Relaxed point defects in ScNi4Zn (F-43m)

Each is one defect in a periodic cell, named by the atoms that it adds and removes. Nearby atoms may have rearranged, and its site needn't be the most stable one. Unless it was free, the lattice is the bulk crystal's, which may come from another functional.

One Sc vacancy (Ni32Sc7Zn8, net moment 7.6 μB), relaxed in r2SCAN:
47
Lattice="6.6892 0 -6.6892 -6.6892 -6.6892 0 0 6.6892 -6.6892" pbc="T T T"
Sc 3.345 3.345 -13.333
Zn 1.5 1.5 -11.878
Zn 5.189 5.189 -11.878
Ni 0.836 -0.836 -10.863
Ni -0.836 0.836 -10.863
Ni 4.172 2.517 -10.862
Ni 2.517 4.172 -10.862
Sc 3.345 0.046 -10.034
Sc 0.046 3.345 -10.034
Sc 6.644 3.345 -10.034
Sc 3.345 6.644 -10.034
Ni -0.833 -0.833 -9.209
Ni 0.833 0.833 -9.209
Ni 2.517 2.517 -9.206
Ni 4.172 4.172 -9.206
Zn 1.682 -1.682 -8.371
Zn -1.682 1.682 -8.371
Zn 5.189 1.5 -8.189
Zn 1.5 5.189 -8.189
Ni 0.836 -4.174 -7.526
Ni -0.833 -2.519 -7.523
Ni -2.519 -0.833 -7.523
Ni 4.174 -0.836 -7.526
Ni -4.174 0.836 -7.526
Ni 2.519 0.833 -7.523
Ni 0.833 2.519 -7.523
Ni -0.836 4.174 -7.526
Sc 0 0 -6.689
Sc 3.345 3.345 -6.735
Ni -0.836 -4.174 -5.853
Ni 0.833 -2.519 -5.856
Ni -4.174 -0.836 -5.853
Ni 2.519 -0.833 -5.856
Ni -2.519 0.833 -5.856
Ni 4.174 0.836 -5.853
Ni -0.833 2.519 -5.856
Ni 0.836 4.174 -5.853
Zn -1.682 -1.682 -5.007
Zn 1.682 1.682 -5.007
Ni -2.514 -4.175 -4.175
Ni -4.175 -2.514 -4.175
Ni 0.833 -0.833 -4.17
Ni -0.833 0.833 -4.17
Ni -4.175 -4.175 -2.514
Ni -2.514 -2.514 -2.514
Ni -0.836 -0.836 -2.516
Ni 0.836 0.836 -2.516

One Ni vacancy (Ni31Sc8Zn8, net moment 5.6 μB), relaxed in r2SCAN:
47
Lattice="6.6892 0 -6.6892 -6.6892 -6.6892 0 0 6.6892 -6.6892" pbc="T T T"
Zn 1.668 1.668 -11.71
Zn 5.02 5.02 -11.733
Ni 0.822 -0.836 -10.866
Ni -0.836 0.822 -10.866
Ni 4.183 2.548 -10.83
Ni 2.548 4.183 -10.83
Sc -0.002 -3.342 -10.031
Sc -3.342 -0.002 -10.031
Ni -0.842 -0.842 -9.195
Ni 0.838 0.838 -9.213
Ni 2.548 2.548 -9.196
Zn 1.675 -1.675 -8.364
Zn 5.02 1.645 -8.359
Zn -1.675 1.675 -8.364
Zn 1.645 5.02 -8.359
Ni 0.822 -4.177 -7.525
Ni -0.842 -2.506 -7.531
Ni -2.506 -0.842 -7.531
Ni 4.172 -0.833 -7.522
Ni -4.177 0.822 -7.525
Ni 2.523 0.836 -7.523
Ni 0.836 2.523 -7.523
Ni -0.833 4.172 -7.522
Sc -3.342 -3.342 -6.691
Sc 0.01 0.01 -6.679
Ni -0.836 -4.177 -5.867
Ni 0.838 -2.523 -5.851
Ni -4.177 -0.836 -5.867
Ni 2.523 -0.834 -5.853
Ni -2.523 0.838 -5.851
Ni 4.172 0.829 -5.86
Ni -0.834 2.523 -5.853
Ni 0.829 4.172 -5.86
Zn -1.675 -1.675 -5.014
Zn 1.678 1.678 -5.011
Ni -2.515 -4.177 -4.177
Ni -4.177 -2.515 -4.177
Ni 0.836 -0.834 -4.166
Ni -0.834 0.836 -4.166
Sc -0.002 -3.342 -3.342
Sc -3.342 -0.002 -3.342
Ni -4.177 -4.177 -2.515
Ni -2.517 -2.517 -2.517
Ni -0.833 -0.833 -2.517
Ni 0.829 0.829 -2.518
Sc -6.689 -6.689 0.001
Sc -3.342 -3.342 -0.002

One Zn vacancy (Ni32Sc8Zn7, net moment 5.7 μB), relaxed in r2SCAN:
47
Lattice="6.6892 0 -6.6892 -6.6892 -6.6892 0 0 6.6892 -6.6892" pbc="T T T"
Sc 0.067 0.067 -13.311
Sc 3.278 3.278 -13.311
Zn 5.017 5.017 -11.742
Ni 0.813 -0.862 -10.847
Ni -0.862 0.813 -10.847
Ni 4.206 2.531 -10.847
Ni 2.531 4.206 -10.847
Sc 3.278 0.067 -10.101
Sc 0.067 3.278 -10.101
Ni -0.831 -0.831 -9.203
Ni 0.813 0.813 -9.172
Ni 2.531 2.531 -9.172
Ni 4.176 4.176 -9.203
Zn 1.708 -1.672 -8.361
Zn 5.017 1.636 -8.361
Zn -1.672 1.708 -8.361
Zn 1.636 5.017 -8.361
Ni 0.813 -4.158 -7.551
Ni -4.158 0.813 -7.551
Ni -0.831 -2.513 -7.52
Ni -2.513 -0.831 -7.52
Ni 4.179 -0.834 -7.523
Ni 2.517 0.827 -7.527
Ni 0.827 2.517 -7.527
Ni -0.834 4.179 -7.523
Sc 0.003 0.003 -6.687
Sc 3.342 3.342 -6.687
Ni -0.862 -4.158 -5.876
Ni 0.813 -2.483 -5.876
Ni -4.158 -0.862 -5.876
Ni 2.517 -0.838 -5.862
Ni -2.483 0.813 -5.876
Ni 4.183 0.827 -5.862
Ni -0.838 2.517 -5.862
Ni 0.827 4.183 -5.862
Zn -1.672 -1.672 -4.981
Zn 1.672 1.672 -5.017
Ni -2.506 -4.172 -4.172
Ni -4.172 -2.506 -4.172
Ni 0.827 -0.838 -4.172
Ni -0.838 0.827 -4.172
Sc 3.342 0.003 -3.347
Sc 0.003 3.342 -3.347
Ni -4.172 -4.172 -2.506
Ni -2.51 -2.51 -2.51
Ni -0.834 -0.834 -2.51
Ni 0.827 0.827 -2.506
